Relaxed structures: I41/amd Sn(100) on R3m NiS(10-11)

3 cells of Sn(100) on 2 of NiS(10-11), with [010] along [10-1-2]; the film is strained by +0.2% and −0.9% in the plane and +0.1% along its normal. The learned potential PET-MAD placed the film on the substrate, for up to three pairs of terminations. DFT then relaxed up to 6 Å on each side of the interface, with the rest of the substrate held and the rest of the film rigid, and the same atoms of each slab alone.

The interface (Ni24S24Sn24), relaxed in r2SCAN+rVV10:
72
Lattice="-3.0741 4.9771 0 -8.0582 -4.9771 0 0 0 34.56" pbc="T T F"
S -7.358 -2.829 6.691
S -7.809 0.332 6.688
S -2.243 0.332 6.688
S -4.866 2.148 6.691
Ni -5.434 -2.879 7.669
Ni -8.625 -1.415 7.669
Ni -3.059 -1.415 7.669
Ni -2.942 2.098 7.669
Ni -6.245 1.089 8.115
Ni -0.678 1.089 8.115
S -5.062 -0.826 8.448
S -2.571 4.151 8.448
S -7.9 -2.315 9.614
S -8.023 1.047 9.615
S -2.457 1.047 9.615
S -5.408 2.662 9.614
Ni -5.803 -1.976 10.306
Ni -9.265 -0.677 10.303
Ni -3.699 -0.677 10.303
Ni -3.311 3.002 10.306
Ni -6.773 1.95 11.204
Ni -1.207 1.95 11.204
S -5.598 0.052 11.47
S -0.032 0.052 11.47
S -5.605 -2.966 12.489
S -8.464 -1.294 12.488
S -2.895 -1.288 12.512
S -3.119 2.012 12.513
Ni -6.39 -1.043 13.262
Ni -9.831 0.27 13.261
Ni -4.276 0.264 13.292
Ni -3.889 3.942 13.293
Ni -9.823 -2.109 14.069
Ni -4.266 -2.116 14.068
S -8.627 -3.996 14.339
S -6.187 0.948 14.339
S -6.229 -2.066 15.412
S -8.986 -0.331 15.41
S -3.433 -0.319 15.46
S -3.741 2.928 15.461
Ni -1.365 -0.102 16.113
Ni -4.861 1.177 16.112
Ni -7.314 -3.829 16.206
Ni -6.923 -0.149 16.207
Ni -4.741 -1.36 16.864
Ni -10.281 -1.345 16.863
S -6.648 1.779 17.287
S -1.102 1.766 17.287
Sn -6.676 -1.861 18.598
Sn -8.963 0.165 18.592
Sn -4.039 -0.295 19.103
Sn -3.483 3.487 19.105
Sn -1.56 1.164 19.798
Sn -5.897 1.923 19.795
Sn -5.722 -1.422 21.608
Sn -9.776 -0.49 21.607
Sn -3.209 0.162 22.32
Sn -4.261 2.95 22.318
Sn -8.29 -3 22.403
Sn -7.217 1.103 22.401
Sn -6.81 -2.073 25.142
Sn -4.123 -0.414 25.142
Sn -8.699 0.196 25.137
Sn -1.437 1.246 25.142
Sn -6.013 1.855 25.137
Sn -3.327 3.514 25.137
Sn -8.351 -3.029 27.887
Sn -5.665 -1.37 27.887
Sn -9.856 -0.523 27.874
Sn -2.979 0.289 27.887
Sn -7.17 1.136 27.874
Sn -4.484 2.795 27.874

The strained slab of I41/amd Sn(100) alone (Sn24), relaxed in r2SCAN+rVV10:
24
Lattice="-3.0741 4.9771 0 -8.0582 -4.9771 0 0 0 21.6" pbc="T T F"
Sn -7.081 -2.215 6.595
Sn -4.395 -0.556 6.594
Sn -8.449 0.378 6.592
Sn -1.709 1.103 6.597
Sn -5.762 2.038 6.593
Sn -3.076 3.696 6.591
Sn -8.495 -3.088 9.273
Sn -5.809 -1.429 9.271
Sn -9.73 -0.413 9.266
Sn -3.124 0.23 9.272
Sn -7.044 1.246 9.267
Sn -4.358 2.905 9.266
Sn -6.826 -2.056 12.267
Sn -4.14 -0.397 12.267
Sn -8.716 0.212 12.261
Sn -1.454 1.262 12.267
Sn -6.03 1.871 12.261
Sn -3.344 3.53 12.261
Sn -8.367 -3.013 15.012
Sn -5.681 -1.354 15.012
Sn -9.873 -0.507 14.998
Sn -2.995 0.305 15.012
Sn -7.187 1.152 14.998
Sn -4.5 2.811 14.998
